Relaxed structures from a DFT study of these cases:
- a 2-atom Ru cluster on β-Si3N4(10-10) with 4.5 NH2 and 4.5 NH per nm²
- a single Ru adatom on β-Si3N4(10-10) with 4.5 NH2 and 4.5 NH per nm²
- a 3-atom Ru cluster on β-Si3N4(10-10) with 4.5 NH2 and 4.5 NH per nm²
- a 4-atom Ru cluster on β-Si3N4(10-10) with 4.5 NH2 and 4.5 NH per nm²
- a 5-atom Ru cluster on β-Si3N4(10-10) with 4.5 NH2 and 4.5 NH per nm²
- a 6-atom Ru cluster on β-Si3N4(10-10) with 4.5 NH2 and 4.5 NH per nm²

They can include metastable forms and reference structures, such as a clean host or a free molecule. Learned potentials proposed many of the starting structures, and made any amorphous part.

A slab (H30N54Ru4Si36, net moment 8 μB), relaxed in PBEsol with the first 48 atoms held:
124
Lattice="11.5584 0 0 -1.5723 11.451 0 0 0 27.6" pbc="T T F"
H 10.956 0.417 2
H 8.768 2.326 2
H 6.58 4.234 2
H 4.391 6.142 2
H 2.203 8.051 2
H 0.014 9.96 2
H 4.838 0.961 3.159
H 2.649 2.87 3.159
H 0.461 4.778 3.159
H 9.831 6.686 3.159
H 7.642 8.595 3.159
H 5.454 10.504 3.159
Si 10.872 0.317 3.477
Si 8.683 2.225 3.477
Si 6.495 4.134 3.477
Si 4.306 6.042 3.477
Si 2.118 7.951 3.477
Si -0.071 9.859 3.477
N 5.232 0.477 3.956
N 9.247 0.663 3.975
N 3.044 2.386 3.956
N 7.058 2.571 3.975
N 0.855 4.294 3.956
N 4.87 4.48 3.975
N 10.225 6.203 3.956
N 2.681 6.388 3.975
N 8.037 8.111 3.956
N 0.493 8.297 3.975
N 5.848 10.02 3.956
N 9.863 10.205 3.975
N 0.355 1.511 4.179
N 9.725 3.42 4.179
N 7.536 5.328 4.179
N 5.348 7.237 4.179
N 3.159 9.145 4.179
N 0.971 11.054 4.179
Si 1.998 1.186 4.629
Si -0.19 3.095 4.629
Si 9.18 5.004 4.629
Si 6.991 6.912 4.629
Si 4.803 8.82 4.629
Si 2.614 10.729 4.629
Si 6.138 1.516 4.997
Si 3.95 3.425 4.997
Si 1.761 5.333 4.997
Si -0.427 7.242 4.997
Si 8.943 9.15 4.997
Si 6.754 11.059 4.997
N 0.691 6.324 5.948
N 7.26 0.612 5.96
N 5.074 2.513 5.962
N 2.879 4.412 5.953
N 10.063 8.238 5.951
N 7.874 10.147 5.953
N 2.12 1.289 6.365
N -0.076 3.183 6.357
N 9.285 5.088 6.355
N 7.1 7.008 6.359
N 4.922 8.918 6.367
N 2.737 10.825 6.368
Si 3.257 0.388 7.324
Si 1.066 2.296 7.324
Si 10.438 4.199 7.308
Si 8.245 6.11 7.307
Si 6.055 8.014 7.327
Si 3.874 9.927 7.33
Si 7.399 0.755 7.694
Si 5.217 2.668 7.695
Si 3.018 4.567 7.682
Si 0.825 6.463 7.676
Si 10.196 8.374 7.679
Si 8.01 10.281 7.682
N 2.471 6.154 8.137
N 0.291 8.06 8.138
N 9.044 0.412 8.16
N 6.865 2.344 8.199
N 4.663 4.253 8.16
N 9.657 9.959 8.162
N 4.185 1.446 8.299
N 1.979 3.36 8.304
N -0.218 5.266 8.283
N 9.146 7.179 8.291
N 6.965 9.081 8.332
N 4.794 10.988 8.321
N 0.173 1.279 8.431
N 9.549 3.17 8.398
N 7.345 5.093 8.392
N 5.161 7.001 8.428
N 2.984 8.901 8.442
N 0.782 10.814 8.421
Si 1.339 9.232 8.849
Si 10.08 1.598 8.877
Si 7.932 3.546 8.867
Si 5.717 5.419 8.887
Si 3.52 7.302 8.887
Si -0.866 11.148 8.878
H 7.317 8.627 9.18
H 5.096 10.572 9.202
H 4.205 1.245 9.297
H 1.74 3.391 9.297
H -0.367 5.222 9.309
H 9.261 6.91 9.287
N 9.801 1.49 10.589
N 7.94 3.564 10.65
N 5.692 5.162 10.606
N 3.359 6.998 10.577
N 1.142 9.069 10.632
N -0.974 10.947 10.6
H 0.608 9.913 10.944
H 9.84 0.55 10.984
H 8.27 2.639 10.986
H 6.982 3.814 10.976
H 4.755 5.338 10.986
H 2.46 6.662 10.954
H 10.005 10.19 10.981
H 6.356 5.778 11.1
H 2.054 9.013 11.1
H 0.602 0.316 11.202
H 10.346 2.144 11.167
Ru -0.144 7.44 11.301
H 3.918 7.485 11.275
Ru 9.326 5.069 11.351
Ru -0.009 5.218 11.787
Ru 9.194 7.294 11.764

A slab (H30N54Ru4Si36, net moment 6 μB), relaxed in rev-vdW-DF2 with the first 48 atoms held:
124
Lattice="11.5584 0 0 -1.5723 11.451 0 0 0 27.6" pbc="T T F"
H 10.956 0.417 2
H 8.768 2.326 2
H 6.58 4.234 2
H 4.391 6.142 2
H 2.203 8.051 2
H 0.014 9.96 2
H 4.838 0.961 3.159
H 2.649 2.87 3.159
H 0.461 4.778 3.159
H 9.831 6.686 3.159
H 7.642 8.595 3.159
H 5.454 10.504 3.159
Si 10.872 0.317 3.477
Si 8.683 2.225 3.477
Si 6.495 4.134 3.477
Si 4.306 6.042 3.477
Si 2.118 7.951 3.477
Si -0.071 9.859 3.477
N 5.232 0.477 3.956
N 9.247 0.663 3.975
N 3.044 2.386 3.956
N 7.058 2.571 3.975
N 0.855 4.294 3.956
N 4.87 4.48 3.975
N 10.225 6.203 3.956
N 2.681 6.388 3.975
N 8.037 8.111 3.956
N 0.493 8.297 3.975
N 5.848 10.02 3.956
N 9.863 10.205 3.975
N 0.355 1.511 4.179
N 9.725 3.42 4.179
N 7.536 5.328 4.179
N 5.348 7.237 4.179
N 3.159 9.145 4.179
N 0.971 11.054 4.179
Si 1.998 1.186 4.629
Si -0.19 3.095 4.629
Si 9.18 5.004 4.629
Si 6.991 6.912 4.629
Si 4.803 8.82 4.629
Si 2.614 10.729 4.629
Si 6.138 1.516 4.997
Si 3.95 3.425 4.997
Si 1.761 5.333 4.997
Si -0.427 7.242 4.997
Si 8.943 9.15 4.997
Si 6.754 11.059 4.997
N 0.691 6.325 5.949
N 7.258 0.609 5.965
N 5.075 2.511 5.965
N 2.88 4.411 5.956
N 10.063 8.237 5.952
N 7.871 10.143 5.957
N 2.113 1.288 6.371
N -0.085 3.179 6.361
N 9.282 5.09 6.36
N 7.091 7.002 6.363
N 4.915 8.916 6.372
N 2.728 10.823 6.374
Si 3.253 0.39 7.335
Si 1.063 2.299 7.333
Si 10.437 4.204 7.318
Si 8.245 6.115 7.318
Si 6.053 8.015 7.336
Si 3.87 9.927 7.339
Si 7.404 0.761 7.7
Si 5.22 2.673 7.702
Si 3.018 4.57 7.688
Si 0.827 6.471 7.679
Si 10.201 8.379 7.683
Si 8.014 10.283 7.689
N 2.475 6.16 8.141
N 0.299 8.071 8.142
N 9.05 0.419 8.163
N 6.87 2.352 8.21
N 4.665 4.258 8.165
N 9.664 9.967 8.165
N 4.179 1.456 8.306
N 1.977 3.365 8.319
N -0.209 5.267 8.288
N 9.154 7.182 8.291
N 6.97 9.081 8.332
N 4.791 10.997 8.317
N 9.554 3.181 8.424
N 7.349 5.106 8.422
N 0.176 1.287 8.452
N 5.165 7.011 8.456
N 2.988 8.912 8.47
N 0.786 10.825 8.451
Si 10.082 1.604 8.889
Si 7.934 3.554 8.889
Si 5.716 5.423 8.901
Si 3.519 7.307 8.901
Si 1.338 9.238 8.872
Si -0.867 11.154 8.893
H 7.244 8.688 9.236
H 4.091 1.35 9.315
H 1.652 3.482 9.281
H -0.304 5.188 9.316
H 9.147 7.027 9.316
H 4.957 10.685 9.273
N 9.792 1.464 10.604
N 5.662 5.146 10.623
N 3.335 6.988 10.59
N -1.001 10.934 10.616
N 7.942 3.563 10.679
N 1.145 9.059 10.663
H 2.445 6.626 10.95
H 9.812 0.516 10.976
H 8.267 2.643 11.019
H 6.989 3.789 11.017
H 4.716 5.271 10.992
H 0.629 9.899 10.992
H 9.953 10.191 10.977
H 6.286 5.775 11.145
H 2.057 9.005 11.128
H 0.593 0.289 11.236
H 10.354 2.08 11.202
H 3.881 7.46 11.308
Ru -0.161 7.446 11.447
Ru 9.316 5.087 11.46
Ru 0.012 5.19 11.812
Ru 9.149 7.329 11.853

A slab (H30N54Ru4Si36), relaxed in PBEsol with the first 48 atoms held:
124
Lattice="11.5584 0 0 -1.5723 11.451 0 0 0 27.6" pbc="T T F"
H 10.956 0.417 2
H 8.768 2.326 2
H 6.58 4.234 2
H 4.391 6.142 2
H 2.203 8.051 2
H 0.014 9.96 2
H 4.838 0.961 3.159
H 2.649 2.87 3.159
H 0.461 4.778 3.159
H 9.831 6.686 3.159
H 7.642 8.595 3.159
H 5.454 10.504 3.159
Si 10.872 0.317 3.477
Si 8.683 2.225 3.477
Si 6.495 4.134 3.477
Si 4.306 6.042 3.477
Si 2.118 7.951 3.477
Si -0.071 9.859 3.477
N 5.232 0.477 3.956
N 9.247 0.663 3.975
N 3.044 2.386 3.956
N 7.058 2.571 3.975
N 0.855 4.294 3.956
N 4.87 4.48 3.975
N 10.225 6.203 3.956
N 2.681 6.388 3.975
N 8.037 8.111 3.956
N 0.493 8.297 3.975
N 5.848 10.02 3.956
N 9.863 10.205 3.975
N 0.355 1.511 4.179
N 9.725 3.42 4.179
N 7.536 5.328 4.179
N 5.348 7.237 4.179
N 3.159 9.145 4.179
N 0.971 11.054 4.179
Si 1.998 1.186 4.629
Si -0.19 3.095 4.629
Si 9.18 5.004 4.629
Si 6.991 6.912 4.629
Si 4.803 8.82 4.629
Si 2.614 10.729 4.629
Si 6.138 1.516 4.997
Si 3.95 3.425 4.997
Si 1.761 5.333 4.997
Si -0.427 7.242 4.997
Si 8.943 9.15 4.997
Si 6.754 11.059 4.997
N 7.253 0.596 5.936
N 5.062 2.501 5.944
N 7.87 10.139 5.944
N 2.873 4.416 5.953
N 0.695 6.337 5.962
N 10.065 8.242 5.96
N 2.1 1.275 6.359
N -0.076 3.185 6.368
N 9.294 5.087 6.373
N 7.119 6.998 6.368
N 4.932 8.915 6.37
N 2.74 10.831 6.363
Si 3.239 0.378 7.317
Si 1.054 2.277 7.329
Si 10.429 4.184 7.335
Si 8.24 6.089 7.338
Si 6.048 7.98 7.318
Si 3.846 9.907 7.31
Si 7.407 0.764 7.651
Si 5.199 2.639 7.676
Si 3.013 4.547 7.685
Si 0.832 6.474 7.701
Si 10.205 8.379 7.697
Si 8.028 10.293 7.659
N 9.04 0.421 8.099
N 6.871 2.347 8.072
N 4.659 4.221 8.131
N 2.473 6.126 8.181
N 0.281 8.052 8.21
N 9.64 9.959 8.168
N 4.19 1.41 8.286
N 1.967 3.341 8.327
N -0.226 5.265 8.329
N 9.137 7.178 8.328
N 6.942 9.098 8.314
N 4.897 10.894 8.339
N 0.154 1.266 8.429
N 9.54 3.163 8.448
N 7.338 5.08 8.447
N 5.161 6.977 8.42
N 2.954 8.877 8.373
N 0.752 10.798 8.369
H 5.67 10.182 8.579
Si 10.073 1.565 8.886
Si 7.888 3.494 8.866
Si 5.675 5.391 8.893
Si 3.512 7.322 8.897
Si 1.348 9.267 8.899
Si -0.86 11.136 8.893
H 2.245 2.95 9.231
H 0.119 4.823 9.183
H 9.475 6.743 9.188
H 7.269 8.679 9.188
H 4.223 1.211 9.315
Ru 4.383 11.291 10.367
N 9.849 1.226 10.56
N 7.714 3.316 10.639
N 5.373 5.181 10.573
N 3.289 7.308 10.61
N -0.894 10.888 10.603
N 1.312 9.256 10.667
H 8.939 0.866 10.885
H 5.14 4.231 10.919
H 3.622 6.439 11.039
H 1.697 8.357 11.015
H 0.335 9.435 10.975
H 9.74 11.085 11.001
H 1.392 0.003 11.095
H 8.604 3.017 11.057
H 7.418 4.21 11.051
H 3.731 8.116 11.076
H 10.392 1.665 11.302
Ru 6.149 1.881 11.262
H 5.766 5.783 11.296
Ru 2.458 10.984 11.39
Ru 4.207 1.586 12.315

A slab (H30N54Ru4Si36), relaxed in rev-vdW-DF2 with the first 48 atoms held:
124
Lattice="11.5584 0 0 -1.5723 11.451 0 0 0 27.6" pbc="T T F"
H 10.956 0.417 2
H 8.768 2.326 2
H 6.58 4.234 2
H 4.391 6.142 2
H 2.203 8.051 2
H 0.014 9.96 2
H 4.838 0.961 3.159
H 2.649 2.87 3.159
H 0.461 4.778 3.159
H 9.831 6.686 3.159
H 7.642 8.595 3.159
H 5.454 10.504 3.159
Si 10.872 0.317 3.477
Si 8.683 2.225 3.477
Si 6.495 4.134 3.477
Si 4.306 6.042 3.477
Si 2.118 7.951 3.477
Si -0.071 9.859 3.477
N 5.232 0.477 3.956
N 9.247 0.663 3.975
N 3.044 2.386 3.956
N 7.058 2.571 3.975
N 0.855 4.294 3.956
N 4.87 4.48 3.975
N 10.225 6.203 3.956
N 2.681 6.388 3.975
N 8.037 8.111 3.956
N 0.493 8.297 3.975
N 5.848 10.02 3.956
N 9.863 10.205 3.975
N 0.355 1.511 4.179
N 9.725 3.42 4.179
N 7.536 5.328 4.179
N 5.348 7.237 4.179
N 3.159 9.145 4.179
N 0.971 11.054 4.179
Si 1.998 1.186 4.629
Si -0.19 3.095 4.629
Si 9.18 5.004 4.629
Si 6.991 6.912 4.629
Si 4.803 8.82 4.629
Si 2.614 10.729 4.629
Si 6.138 1.516 4.997
Si 3.95 3.425 4.997
Si 1.761 5.333 4.997
Si -0.427 7.242 4.997
Si 8.943 9.15 4.997
Si 6.754 11.059 4.997
N 7.253 0.598 5.941
N 5.063 2.502 5.947
N 7.867 10.137 5.948
N 2.872 4.414 5.957
N 0.693 6.334 5.966
N 10.063 8.238 5.964
N 2.096 1.271 6.364
N -0.08 3.182 6.372
N 9.291 5.085 6.375
N 7.113 6.997 6.37
N 4.928 8.917 6.375
N 2.734 10.829 6.369
Si 3.237 0.379 7.329
Si 1.052 2.277 7.338
Si 10.429 4.185 7.341
Si 8.239 6.092 7.342
Si 6.049 7.984 7.327
Si 3.844 9.91 7.323
Si 7.411 0.774 7.658
Si 5.206 2.647 7.68
Si 3.019 4.551 7.692
Si 0.838 6.478 7.707
Si 10.21 8.384 7.702
Si 8.03 10.296 7.667
N 9.044 0.428 8.106
N 6.877 2.355 8.093
N 4.668 4.23 8.136
N 2.482 6.134 8.184
N 0.289 8.06 8.212
N 9.648 9.968 8.168
N 4.199 1.413 8.29
N 1.977 3.34 8.327
N -0.222 5.268 8.327
N 9.139 7.185 8.327
N 6.95 9.097 8.32
N 5.166 6.987 8.441
N 2.961 8.887 8.407
N 0.76 10.809 8.404
N 4.883 10.915 8.357
N 0.159 1.274 8.453
N 9.544 3.17 8.465
N 7.343 5.09 8.462
H 5.632 10.216 8.626
Si 10.075 1.571 8.905
Si 7.895 3.507 8.891
Si 5.68 5.4 8.908
Si 3.516 7.325 8.918
Si 1.348 9.267 8.923
Si -0.86 11.14 8.914
H 0.019 4.902 9.247
H 9.387 6.814 9.244
H 7.241 8.704 9.216
H 4.197 1.25 9.316
H 2.187 3.001 9.269
Ru 4.377 11.3 10.439
N 9.843 1.233 10.578
N 5.38 5.184 10.588
N 3.279 7.28 10.631
N -0.932 10.866 10.622
N 7.729 3.342 10.669
N 1.293 9.235 10.694
H 8.948 0.857 10.915
H 5.125 4.248 10.943
H 1.667 8.339 11.044
H 0.321 9.397 11.002
H 9.689 11 11.005
H 8.612 3.038 11.091
H 7.45 4.238 11.083
H 3.552 6.391 11.057
H 3.732 8.053 11.134
H -0.265 11.443 11.157
H 10.405 1.642 11.321
H 5.742 5.798 11.313
Ru 6.138 1.897 11.353
Ru 2.444 10.979 11.476
Ru 4.182 1.592 12.419

A slab (H30N54Ru5Si36, net moment 8 μB), relaxed in r2SCAN+rVV10 with the first 48 atoms held:
125
Lattice="11.5584 0 0 -1.5723 11.451 0 0 0 27.6" pbc="T T F"
H 10.956 0.417 2
H 8.768 2.326 2
H 6.58 4.234 2
H 4.391 6.142 2
H 2.203 8.051 2
H 0.014 9.96 2
H 4.838 0.961 3.159
H 2.649 2.87 3.159
H 0.461 4.778 3.159
H 9.831 6.686 3.159
H 7.642 8.595 3.159
H 5.454 10.504 3.159
Si 10.872 0.317 3.477
Si 8.683 2.225 3.477
Si 6.495 4.134 3.477
Si 4.306 6.042 3.477
Si 2.118 7.951 3.477
Si -0.071 9.859 3.477
N 5.232 0.477 3.956
N 9.247 0.663 3.975
N 3.044 2.386 3.956
N 7.058 2.571 3.975
N 0.855 4.294 3.956
N 4.87 4.48 3.975
N 10.225 6.203 3.956
N 2.681 6.388 3.975
N 8.037 8.111 3.956
N 0.493 8.297 3.975
N 5.848 10.02 3.956
N 9.863 10.205 3.975
N 0.355 1.511 4.179
N 9.725 3.42 4.179
N 7.536 5.328 4.179
N 5.348 7.237 4.179
N 3.159 9.145 4.179
N 0.971 11.054 4.179
Si 1.998 1.186 4.629
Si -0.19 3.095 4.629
Si 9.18 5.004 4.629
Si 6.991 6.912 4.629
Si 4.803 8.82 4.629
Si 2.614 10.729 4.629
Si 6.138 1.516 4.997
Si 3.95 3.425 4.997
Si 1.761 5.333 4.997
Si -0.427 7.242 4.997
Si 8.943 9.15 4.997
Si 6.754 11.059 4.997
N 7.254 0.591 5.942
N 5.068 2.504 5.949
N 2.879 4.416 5.944
N 0.692 6.329 5.944
N 10.055 8.235 5.946
N 7.87 10.142 5.942
N 2.098 1.272 6.357
N -0.086 3.178 6.356
N 9.292 5.087 6.357
N 7.12 7.008 6.36
N 4.927 8.937 6.363
N 2.717 10.826 6.359
Si 3.24 0.384 7.317
Si 1.058 2.289 7.314
Si 10.43 4.186 7.315
Si 8.258 6.102 7.311
Si 6.069 8.029 7.3
Si 3.863 9.939 7.313
Si 7.397 0.745 7.66
Si 5.202 2.647 7.68
Si 3.011 4.556 7.668
Si 0.815 6.461 7.672
Si 10.189 8.377 7.669
Si 8.013 10.291 7.66
N 9.041 0.418 8.12
N 6.861 2.327 8.119
N 4.672 4.258 8.114
N 2.477 6.158 8.122
N 0.273 8.057 8.123
N 9.646 9.961 8.149
N 4.16 1.445 8.286
N 1.98 3.353 8.276
N -0.223 5.261 8.274
N 9.155 7.17 8.31
N 6.986 9.079 8.287
N 4.785 10.996 8.282
N 0.162 1.268 8.404
N 9.536 3.169 8.414
N 7.365 5.075 8.401
N 5.167 6.994 8.364
N 2.96 8.91 8.4
N 0.774 10.809 8.412
Si 5.729 5.422 8.802
Si 3.536 7.333 8.796
Si 1.318 9.222 8.837
Si 10.078 1.589 8.85
Si 7.893 3.495 8.851
Si -0.866 11.143 8.852
H 9.467 6.767 9.188
H 7.238 8.701 9.189
H 3.948 1.511 9.28
H 1.918 3.272 9.292
H -0.146 5.067 9.28
H 4.551 11.043 9.263
N 9.803 1.405 10.548
N 7.64 3.299 10.592
N 5.738 5.304 10.565
N 3.517 7.155 10.552
N 1.14 8.96 10.586
N -0.949 10.877 10.567
H 0.285 9.493 10.834
H 9.582 0.486 10.899
H 8.16 2.461 10.872
H 9.719 10.593 10.945
H 6.561 5.71 11.005
H 4.37 7.459 11.007
H 2.741 7.639 11.003
H 1.014 0.16 11.149
Ru 5.351 3.258 11.063
H 8.067 4.055 11.126
Ru 2.388 5.242 11.136
H 4.906 5.625 11.06
H 1.871 9.427 11.12
H 10.43 1.888 11.183
Ru 0.469 6.814 11.335
Ru 0.245 4.623 11.891
Ru 3.441 3.424 12.1

A slab (H30N54Ru5Si36, net moment 2 μB), relaxed in r2SCAN+rVV10 with the first 48 atoms held:
125
Lattice="11.5584 0 0 -1.5723 11.451 0 0 0 27.6" pbc="T T F"
H 10.956 0.417 2
H 8.768 2.326 2
H 6.58 4.234 2
H 4.391 6.142 2
H 2.203 8.051 2
H 0.014 9.96 2
H 4.838 0.961 3.159
H 2.649 2.87 3.159
H 0.461 4.778 3.159
H 9.831 6.686 3.159
H 7.642 8.595 3.159
H 5.454 10.504 3.159
Si 10.872 0.317 3.477
Si 8.683 2.225 3.477
Si 6.495 4.134 3.477
Si 4.306 6.042 3.477
Si 2.118 7.951 3.477
Si -0.071 9.859 3.477
N 5.232 0.477 3.956
N 9.247 0.663 3.975
N 3.044 2.386 3.956
N 7.058 2.571 3.975
N 0.855 4.294 3.956
N 4.87 4.48 3.975
N 10.225 6.203 3.956
N 2.681 6.388 3.975
N 8.037 8.111 3.956
N 0.493 8.297 3.975
N 5.848 10.02 3.956
N 9.863 10.205 3.975
N 0.355 1.511 4.179
N 9.725 3.42 4.179
N 7.536 5.328 4.179
N 5.348 7.237 4.179
N 3.159 9.145 4.179
N 0.971 11.054 4.179
Si 1.998 1.186 4.629
Si -0.19 3.095 4.629
Si 9.18 5.004 4.629
Si 6.991 6.912 4.629
Si 4.803 8.82 4.629
Si 2.614 10.729 4.629
Si 6.138 1.516 4.997
Si 3.95 3.425 4.997
Si 1.761 5.333 4.997
Si -0.427 7.242 4.997
Si 8.943 9.15 4.997
Si 6.754 11.059 4.997
N 2.869 4.405 5.944
N 0.698 6.341 5.932
N 10.076 8.241 5.934
N 7.862 10.131 5.947
N 7.257 0.605 5.962
N 5.072 2.511 5.96
N 2.106 1.263 6.36
N -0.081 3.17 6.354
N 9.301 5.113 6.36
N 7.075 6.996 6.352
N 4.893 8.902 6.36
N 2.711 10.805 6.361
Si 3.227 0.35 7.321
Si 1.045 2.256 7.314
Si 10.396 4.15 7.289
Si 8.195 6.071 7.291
Si 6.019 7.993 7.315
Si 3.835 9.896 7.321
Si 0.852 6.458 7.644
Si 10.18 8.398 7.647
Si 7.383 0.741 7.7
Si 5.202 2.643 7.698
Si 3.009 4.54 7.668
Si 7.987 10.273 7.672
N 2.466 6.127 8.105
N 9.635 9.951 8.113
N 9.024 0.389 8.169
N 6.839 2.319 8.226
N 4.633 4.222 8.162
N 0.249 8.012 8.174
N 4.14 1.432 8.288
N 1.94 3.352 8.283
N -0.193 5.214 8.26
N 9.115 7.175 8.252
N 6.963 9.046 8.281
N 4.759 10.97 8.287
N 0.153 1.243 8.398
N 9.51 3.135 8.356
N 7.306 5.062 8.362
N 5.133 6.981 8.407
N 2.936 8.869 8.414
N 0.751 10.773 8.409
Si 10.067 1.582 8.874
Si 7.915 3.536 8.899
Si 5.688 5.398 8.877
Si 3.497 7.281 8.871
Si 1.309 9.212 8.901
Si -0.899 11.118 8.869
H 0.28 4.676 8.989
H 8.607 7.482 9.097
H 4.232 1.187 9.264
H 2.034 3.114 9.263
H 6.922 8.92 9.287
H 4.803 10.763 9.275
Ru 10.519 6.511 9.812
N 3.315 6.988 10.54
N -1.156 10.904 10.54
N 9.842 1.529 10.577
N 5.667 5.146 10.576
N 7.957 3.565 10.662
N 1.226 9.122 10.685
H 2.436 6.632 10.919
H 10.176 9.983 10.922
H 10.072 0.634 10.99
H 8.307 2.668 11.006
H 7.021 3.756 11.022
H 4.752 5.242 10.995
H 0.926 10.021 11.05
H 10.342 2.263 11.081
H 6.334 5.72 11.093
H 2.149 8.905 11.052
H 0.734 0.1 11.246
H 3.921 7.367 11.25
Ru 9.331 5.161 11.502
Ru 9.148 7.416 11.706
Ru 0.027 5.331 11.778
Ru -0.121 7.603 11.799

A slab (H30N54Ru5Si36), relaxed in r2SCAN+rVV10 with the first 48 atoms held:
125
Lattice="11.5584 0 0 -1.5723 11.451 0 0 0 27.6" pbc="T T F"
H 10.956 0.417 2
H 8.768 2.326 2
H 6.58 4.234 2
H 4.391 6.142 2
H 2.203 8.051 2
H 0.014 9.96 2
H 4.838 0.961 3.159
H 2.649 2.87 3.159
H 0.461 4.778 3.159
H 9.831 6.686 3.159
H 7.642 8.595 3.159
H 5.454 10.504 3.159
Si 10.872 0.317 3.477
Si 8.683 2.225 3.477
Si 6.495 4.134 3.477
Si 4.306 6.042 3.477
Si 2.118 7.951 3.477
Si -0.071 9.859 3.477
N 5.232 0.477 3.956
N 9.247 0.663 3.975
N 3.044 2.386 3.956
N 7.058 2.571 3.975
N 0.855 4.294 3.956
N 4.87 4.48 3.975
N 10.225 6.203 3.956
N 2.681 6.388 3.975
N 8.037 8.111 3.956
N 0.493 8.297 3.975
N 5.848 10.02 3.956
N 9.863 10.205 3.975
N 0.355 1.511 4.179
N 9.725 3.42 4.179
N 7.536 5.328 4.179
N 5.348 7.237 4.179
N 3.159 9.145 4.179
N 0.971 11.054 4.179
Si 1.998 1.186 4.629
Si -0.19 3.095 4.629
Si 9.18 5.004 4.629
Si 6.991 6.912 4.629
Si 4.803 8.82 4.629
Si 2.614 10.729 4.629
Si 6.138 1.516 4.997
Si 3.95 3.425 4.997
Si 1.761 5.333 4.997
Si -0.427 7.242 4.997
Si 8.943 9.15 4.997
Si 6.754 11.059 4.997
N 5.062 2.497 5.942
N 2.886 4.423 5.923
N 0.693 6.332 5.925
N 10.052 8.227 5.945
N 7.261 0.602 5.955
N 7.873 10.148 5.957
N 2.101 1.26 6.358
N -0.101 3.17 6.362
N 9.274 5.093 6.362
N 7.096 7.002 6.367
N 4.905 8.903 6.368
N 2.724 10.815 6.364
Si 3.239 0.366 7.319
Si 1.07 2.281 7.315
Si 10.393 4.176 7.292
Si 8.222 6.095 7.325
Si 6.041 8.004 7.327
Si 3.855 9.914 7.326
Si 3.011 4.544 7.649
Si 0.845 6.497 7.633
Si 7.4 0.751 7.686
Si 5.196 2.649 7.662
Si 10.195 8.369 7.666
Si 8.016 10.293 7.687
N 6.836 2.333 8.144
N 4.656 4.237 8.098
N 2.487 6.16 8.07
N 0.284 8.048 8.108
N 9.045 0.427 8.195
N 9.659 9.944 8.155
N 4.148 1.452 8.277
N 1.938 3.389 8.268
N -0.115 5.188 8.282
N 9.209 7.118 8.285
N 6.981 9.067 8.287
N 4.786 10.985 8.283
N 0.164 1.257 8.405
N 9.515 3.18 8.405
H 0.685 4.476 8.376
N 7.332 5.09 8.425
N 5.154 6.989 8.443
N 2.961 8.903 8.444
N 0.781 10.803 8.423
Si 3.5 7.31 8.846
Si 10.105 1.628 8.897
Si 7.878 3.502 8.877
Si 5.684 5.385 8.862
Si 1.301 9.222 8.868
Si -0.868 11.136 8.879
H 4.012 1.404 9.277
H 9.343 6.84 9.251
H 7.059 8.832 9.266
H 4.804 10.798 9.275
Ru 1.818 3.232 10.316
Ru -0.116 4.917 10.433
N 5.465 5.091 10.538
N 1.01 8.974 10.54
N 7.818 3.233 10.58
N 3.304 7.097 10.624
N -1.121 11.062 10.585
N 10.034 1.58 10.673
H 4.652 4.583 10.874
H 0.704 8.066 10.878
H 10.375 0.663 10.978
H 9.066 1.743 10.962
H 6.891 3.339 10.971
H 4.196 6.798 11.015
H 3.027 7.978 11.048
H -0.865 10.171 10.99
H 0.926 0.357 11.094
H 8.472 3.811 11.107
H 6.066 5.431 11.271
H 1.338 9.584 11.272
Ru 1.917 5.469 11.384
Ru -0.197 3.071 11.677
H 2.716 2.749 11.806
Ru 1.708 3.752 12.847
